Relaxed structures from a DFT study of interstitial H in amorphous InGaZnO4 of low density (5.24 g/cm³)

They can include metastable forms and reference structures, such as a clean host or a free molecule. Learned potentials proposed many of the starting structures, and made any amorphous part.

A periodic cell (24 Ga, 1 H, 24 In, 96 O and 24 Zn atoms, charge -1), relaxed in HSE06:
169
Lattice="13.4899 0 0 0 13.4899 0 0 0 13.4899" pbc="T T T"
Ga 0.146 4.164 0.01
In 4.987 2.944 0.09
O 11.59 8.26 0.07
O 10.116 11.224 0.341
O 5.641 0.791 0.464
Zn 8.249 12.188 0.546
O 9.391 2.709 0.631
O 7.173 10.603 0.635
O 3.077 2.256 0.798
In 7.588 1.706 0.886
Ga 7.514 7.383 0.88
O 7.822 5.597 0.997
O 0.532 9.144 1.345
In 3.891 0.282 1.518
O 2.632 6.557 1.479
O 8.822 0.185 1.564
O 10.764 4.834 1.624
Zn 0.767 6.115 1.637
Ga 12.388 8.429 1.733
O 6.232 3.046 1.801
O 0.673 4.07 1.757
Zn 2.409 8.652 1.784
O 3.246 10.459 1.768
Zn 10.781 0.416 1.852
Ga 10.398 10.966 2.203
Ga 10.029 3.262 2.266
Ga 7.319 10.073 2.34
O 7.637 8.2 2.54
O 11.317 2.073 2.736
In 1.863 2.725 2.725
In 7.009 4.723 2.736
O 5.551 6.306 2.732
O 12.799 6.88 2.655
O 11.132 9.348 2.695
O 11.376 12.321 2.906
O 2.53 0.782 2.989
Ga 11.396 5.765 3.054
O 8.845 10.63 3.108
In 3.582 5.858 3.249
O 5.722 9.903 3.205
Ga 4.142 10.896 3.299
O 4.576 12.713 3.285
O 8.62 3.398 3.353
O 3.607 8.024 3.449
Ga 5.577 8.031 3.432
O 3.353 3.828 3.591
Zn 9.504 8.601 3.622
O 0.494 2.178 4.231
Ga 12.22 2.692 4.229
O 10.311 6.806 4.179
O 11.941 4.529 4.342
Ga 3.626 0.407 4.42
Zn 11.986 11.783 4.601
O 7.315 5.27 4.767
O 3.265 10.482 4.834
Zn 8.585 3.696 5.203
Zn 3.169 8.612 5.238
O 4.424 1.804 5.294
O 5.801 7.992 5.267
O 3.806 5.623 5.357
Ga 3.884 3.619 5.48
Zn 8.799 6.42 5.466
O 8.795 8.85 5.51
O 11.767 1.507 5.572
O 0.121 12.246 5.574
In 0.336 0.791 5.788
O 11.459 10.589 6.02
Zn 2.129 11.538 5.957
O 2.791 13.347 5.973
In 11.668 5.927 6.05
In 5.714 5.996 6.131
O 9.866 4.897 6.244
Ga 7.148 8.625 6.361
O 2.384 3.673 6.579
O 5.476 3.959 6.591
O 2.342 7.688 6.608
Ga 10.278 9.309 6.59
O 8.684 2.606 6.785
Zn 2.038 5.686 6.781
Zn 10.383 1.439 6.875
O 13.482 5.742 6.903
Zn 4.244 0.823 7.041
O 7.574 6.869 6.996
O 10.994 7.697 7.088
Zn 13.141 10.934 7.139
O 1.509 10.425 7.377
O 6.125 0.74 7.618
O 0.589 1.483 7.648
In 6.757 2.763 7.64
O 6.523 9.636 7.71
Ga 9.738 4.122 7.934
Ga 1.962 2.677 8.042
Ga 1.82 8.732 8.003
O 10.281 0.01 8.129
O 5.17 6.952 8.15
O 9.62 10.012 8.185
Zn 10.584 11.697 8.335
O 10.949 2.736 8.449
O 3.44 1.696 8.589
Zn 13.155 6.453 8.62
O 10.811 5.497 8.711
O 8.046 4.35 8.809
O 2.463 5.583 8.771
O 0.226 8.293 8.796
Zn 5.07 8.912 8.843
O 12.348 11.152 8.868
Zn 12.894 2.24 9.005
In 7.064 6.304 9.014
Zn 10.366 7.407 8.954
Ga 6.837 0.038 9.14
In 7.916 9.7 9.341
O 3.186 8.498 9.369
O 1.029 3.231 9.517
Ga 3.877 6.484 9.467
O 7.633 11.93 9.482
O 5.885 3.01 9.61
O 8.578 7.498 9.745
O 8.146 1.24 9.752
In 10.264 1.149 9.893
Ga 4.543 1.831 10.03
H 5.445 4.551 10.002
In 12.7 9.629 10.122
O 5.458 5.516 10.242
O 5.369 0.19 10.32
Zn 11.199 4.606 10.336
O 13.024 5.65 10.417
O 6.279 8.862 10.373
In 1.515 4.948 10.546
O 12.223 1.28 10.576
In 7.801 3.078 10.641
O 11.115 8.316 10.662
O 9.897 3.182 11.064
Ga 8.484 12.138 11.094
O 2.997 6.424 11.242
Zn 2.231 8.288 11.196
O 10.172 12.817 11.152
O 8.615 10.294 11.372
O 0.358 8.552 11.546
Zn 8.84 6.711 11.554
O 3.906 2.215 11.703
O 10.567 5.787 11.9
In 12.369 7.025 11.982
O 12.066 10.692 12.048
O 5.173 10.934 12.16
Ga 12.591 1.433 12.334
O 1.556 3.878 12.348
In 6.659 9.45 12.346
O 1.576 11.02 12.329
In 5.458 12.98 12.269
O 7.55 12.99 12.385
O 0.942 1.051 12.5
O 6.931 2.963 12.549
In 6.891 5.189 12.541
In 10.227 9.381 12.462
Zn 1.56 12.813 12.503
Ga 2.317 2.258 12.576
Ga 11.198 12.218 12.57
O 12.244 3.136 12.935
In 10.328 4.102 13.023
O 8.549 8.12 12.97
O 3.056 8.597 12.991
Zn 0.222 9.837 13.049
O 4.952 4.979 13.25
In 3.959 6.751 13.22
In 3.447 10.627 13.208
O 3.438 12.852 13.22
O 13.43 5.947 13.362
O 11.827 0.178 13.465
O 5.905 7.776 13.475

A periodic cell (24 Ga, 24 In, 96 O and 24 Zn atoms), relaxed in r2SCAN:
168
Lattice="13.4899 0 0 0 13.4899 0 0 0 13.4899" pbc="T T T"
O 4.382 5.029 0.009
O 11.894 8.399 0.018
In 4.998 2.996 0.051
O 10.161 11.322 0.333
O 5.693 0.871 0.469
O 7.273 10.532 0.595
Zn 8.24 12.203 0.556
O 9.297 2.622 0.656
O 3.07 2.232 0.788
O 7.845 5.555 0.765
Ga 7.905 7.391 0.807
In 7.54 1.678 1.367
In 3.918 0.282 1.508
O 0.606 9.195 1.482
O 10.632 4.855 1.631
O 8.806 0.111 1.714
O 0.568 3.967 1.69
Zn 10.8 0.426 1.822
O 6.163 3.144 1.836
O 2.37 6.541 1.754
Ga 12.454 8.485 1.793
O 3.321 10.363 1.805
Zn 0.585 5.918 1.91
Zn 2.381 8.634 2.036
Ga 10.393 11.016 2.204
Ga 10.026 3.22 2.255
Ga 7.402 9.989 2.303
O 7.885 8.151 2.478
O 11.339 2.076 2.712
In 1.853 2.664 2.672
In 7.089 4.821 2.663
O 5.58 6.322 2.699
O 12.661 6.872 2.665
O 11.122 9.376 2.659
O 11.416 12.359 2.857
O 2.514 0.709 2.971
Ga 11.258 5.765 3.078
O 8.851 10.683 3.118
O 5.803 9.816 3.176
O 8.558 3.285 3.314
In 3.621 5.782 3.264
Ga 4.227 10.857 3.314
O 4.626 12.681 3.269
O 3.6 7.975 3.533
Ga 5.518 7.998 3.458
O 3.354 3.75 3.563
Zn 9.542 8.621 3.63
O 0.489 2.168 4.192
Ga 12.218 2.683 4.231
O 10.286 6.832 4.219
O 11.941 4.531 4.309
Ga 3.616 0.341 4.402
Zn 11.976 11.819 4.55
O 7.392 5.306 4.715
O 3.381 10.438 4.872
Zn 8.566 3.712 5.186
O 4.443 1.714 5.277
O 5.735 7.948 5.3
Ga 3.896 3.529 5.444
O 3.828 5.547 5.369
Zn 3.284 8.574 5.366
Zn 8.832 6.455 5.513
O 8.752 8.877 5.49
O 0.116 12.21 5.498
O 11.76 1.51 5.576
In 0.379 0.75 5.736
O 11.408 10.629 5.946
Zn 2.101 11.48 5.87
O 2.723 13.309 5.936
In 11.74 5.896 6.047
O 9.899 4.903 6.249
In 5.744 5.925 6.159
Ga 7.112 8.621 6.342
O 2.357 3.565 6.505
O 5.543 3.867 6.45
Ga 10.247 9.357 6.538
O 2.431 7.589 6.689
O 8.691 2.621 6.765
Zn 2.171 5.6 6.836
Zn 10.386 1.458 6.883
Zn 4.223 0.748 7.028
O 0.061 5.679 6.959
O 7.577 6.875 6.994
O 11.005 7.726 6.988
Zn 13.073 10.908 7.055
O 1.398 10.325 7.193
O 6.106 0.638 7.581
O 0.535 1.408 7.622
In 6.752 2.665 7.586
O 6.445 9.573 7.707
Ga 1.933 2.595 7.996
Ga 9.739 4.171 7.954
Ga 1.788 8.721 7.979
O 10.23 0.064 8.171
O 9.639 10.032 8.169
O 5.187 6.771 8.255
Zn 10.568 11.755 8.363
O 10.909 2.78 8.494
O 3.374 1.575 8.566
Zn 13.041 6.423 8.628
O 10.879 5.547 8.741
O 8.06 4.423 8.815
O 2.855 5.118 8.755
Zn 10.433 7.484 8.82
O 0.18 8.242 8.761
O 12.331 11.147 8.812
Zn 4.986 8.808 8.873
Zn 12.82 2.157 8.951
In 7.138 6.368 9.052
Ga 6.804 0.039 9.157
O 3.114 8.817 9.314
In 7.892 9.75 9.277
O 5.789 3.006 9.451
O 0.955 3.112 9.471
O 7.644 11.944 9.483
Ga 4.202 5.97 9.649
O 8.689 7.557 9.699
O 8.034 1.335 9.762
In 10.135 1.237 9.938
Ga 4.5 1.828 9.977
In 12.754 9.655 10.093
O 5.343 0.192 10.332
O 6.311 8.852 10.321
Zn 11.21 4.57 10.375
In 1.513 4.838 10.365
O 13.054 5.607 10.435
O 12.121 1.346 10.597
In 7.568 3.23 10.599
O 5.821 5.757 10.619
O 11.165 8.277 10.688
Zn 2.378 8.389 11.035
O 9.709 3.315 11.08
O 2.895 6.348 11.068
Ga 8.48 12.105 11.112
O 10.134 12.867 11.146
Zn 9.473 7.115 11.373
O 8.646 10.26 11.369
O 0.463 8.595 11.486
O 3.916 2.219 11.682
O 10.715 5.777 11.973
In 12.557 7.033 11.981
O 12.1 10.799 11.985
O 5.135 10.884 12.191
Ga 12.563 1.546 12.333
O 1.61 3.903 12.303
In 6.683 9.48 12.279
In 5.424 12.958 12.276
O 6.747 3.615 12.441
O 7.512 12.928 12.396
O 0.911 1.077 12.508
In 10.391 9.543 12.516
O 1.539 11.031 12.464
Ga 11.232 12.33 12.53
Ga 2.327 2.247 12.56
Zn 1.534 12.827 12.606
In 6.175 5.682 12.694
O 12.174 3.291 12.847
O 3.014 8.44 12.919
In 10.06 4.143 13.039
O 9.002 8.056 12.989
Zn 0.259 9.742 13.1
In 2.801 6.351 13.191
In 3.413 10.495 13.238
O 3.455 12.823 13.23
O 0.402 6.05 13.317
O 6.324 7.691 13.325
Ga 0.153 4.209 13.404
O 11.793 0.291 13.469
